Relaxed crystal structures

ZrMoO4 (I41/amd), relaxed in r2SCAN:
{"group": "I4_1/amd", "origin": 2, "cell": {"a": 5.01, "c": 10.022}, "sites": [["Zr", "4a", 0, 0.75, 0.125], ["Mo", "4b", 0, 0.25, 0.375], ["O", "16f", 0.2568, 0, 0]]}

ZrMoO4 (P2/c), relaxed in r2SCAN:
{"group": "P2/c", "cell": {"a": 4.794, "b": 5.672, "c": 5.3, "beta": 92.94}, "sites": [["Zr", "2f", 0.5, 0.6776, 0.25], ["Mo", "2e", 0, 0.1584, 0.25], ["O", "4g", 0.2194, 0.1102, 0.9231], ["O", "4g", 0.2717, 0.3833, 0.4091]]}

ZrMoO4 (P-1), relaxed in r2SCAN:
{"group": "P-1", "cell": {"a": 4.998, "b": 5.44, "c": 5.148, "alpha": 96.55, "beta": 98.02, "gamma": 88.74}, "sites": [["Zr", "2i", 0.5135, 0.701, 0.2945], ["Mo", "2i", -0.0008, 0.1407, 0.1983], ["O", "2i", 0.2403, 0.1505, 0.9353], ["O", "2i", 0.7612, 0.0583, 0.5372], ["O", "2i", 0.2592, 0.4184, 0.3852], ["O", "2i", 0.7211, 0.3643, 0.0927]]}

Zr16O31 (P1), no spin, relaxed in r2SCAN:
{"group": "P1", "cell": {"a": 9.531, "b": 8.567, "c": 9.546, "alpha": 110.91, "beta": 113.46, "gamma": 108.36}, "sites": [["Zr", "1a", 0.1239, 0.2419, 0.1575], ["Zr", "1a", 0.1248, 0.7419, 0.6587], ["Zr", "1a", 0.6242, 0.2422, 0.6586], ["Zr", "1a", 0.6239, 0.7426, 0.1569], ["Zr", "1a", 0.8717, 0.7557, 0.8401], ["Zr", "1a", 0.8727, 0.2554, 0.3388], ["Zr", "1a", 0.373, 0.7563, 0.3394], ["Zr", "1a", 0.3732, 0.2561, 0.8387], ["Zr", "1a", 0.4144, 0.006, 0.1317], ["Zr", "1a", 0.4147, 0.5048, 0.6312], ["Zr", "1a", 0.9143, 0.006, 0.632], ["Zr", "1a", 0.9145, 0.5062, 0.1321], ["Zr", "1a", 0.5811, 0.9902, 0.8639], ["Zr", "1a", 0.5816, 0.4919, 0.3631], ["Zr", "1a", 0.0819, 0.9923, 0.365], ["Zr", "1a", 0.082, 0.4908, 0.864], ["O", "1a", 0.3377, 0.205, 0.2044], ["O", "1a", 0.3374, 0.7079, 0.7021], ["O", "1a", 0.8383, 0.2042, 0.7024], ["O", "1a", 0.8369, 0.7046, 0.2013], ["O", "1a", 0.6583, 0.7906, 0.7912], ["O", "1a", 0.6599, 0.2936, 0.2978], ["O", "1a", 0.1583, 0.7926, 0.292], ["O", "1a", 0.1595, 0.2928, 0.7928], ["O", "1a", 0.4971, 0.044, 0.3823], ["O", "1a", 0.4962, 0.5433, 0.8815], ["O", "1a", 0.9979, 0.0448, 0.8819], ["O", "1a", 0.9945, 0.5431, 0.3806], ["O", "1a", 0.4982, 0.9541, 0.6144], ["O", "1a", 0.4982, 0.4542, 0.1133], ["O", "1a", -0.0012, 0.9559, 0.1162], ["O", "1a", 0.0022, 0.4549, 0.6153], ["O", "1a", 0.6165, 0.9633, 0.1015], ["O", "1a", 0.1163, 0.4636, 0.102], ["O", "1a", 0.1165, 0.9623, 0.6014], ["O", "1a", 0.3818, 0.5347, 0.396], ["O", "1a", 0.3807, 0.0371, 0.8968], ["O", "1a", 0.8727, 0.5299, 0.8846], ["O", "1a", 0.8798, 0.0345, 0.3944], ["O", "1a", 0.1386, 0.7843, 0.903], ["O", "1a", 0.1364, 0.2846, 0.4018], ["O", "1a", 0.638, 0.785, 0.4019], ["O", "1a", 0.6378, 0.2847, 0.9028], ["O", "1a", 0.8586, 0.2129, 0.0939], ["O", "1a", 0.8535, 0.7069, 0.5945], ["O", "1a", 0.3627, 0.2164, 0.5926], ["O", "1a", 0.3592, 0.7131, 0.0945]]}
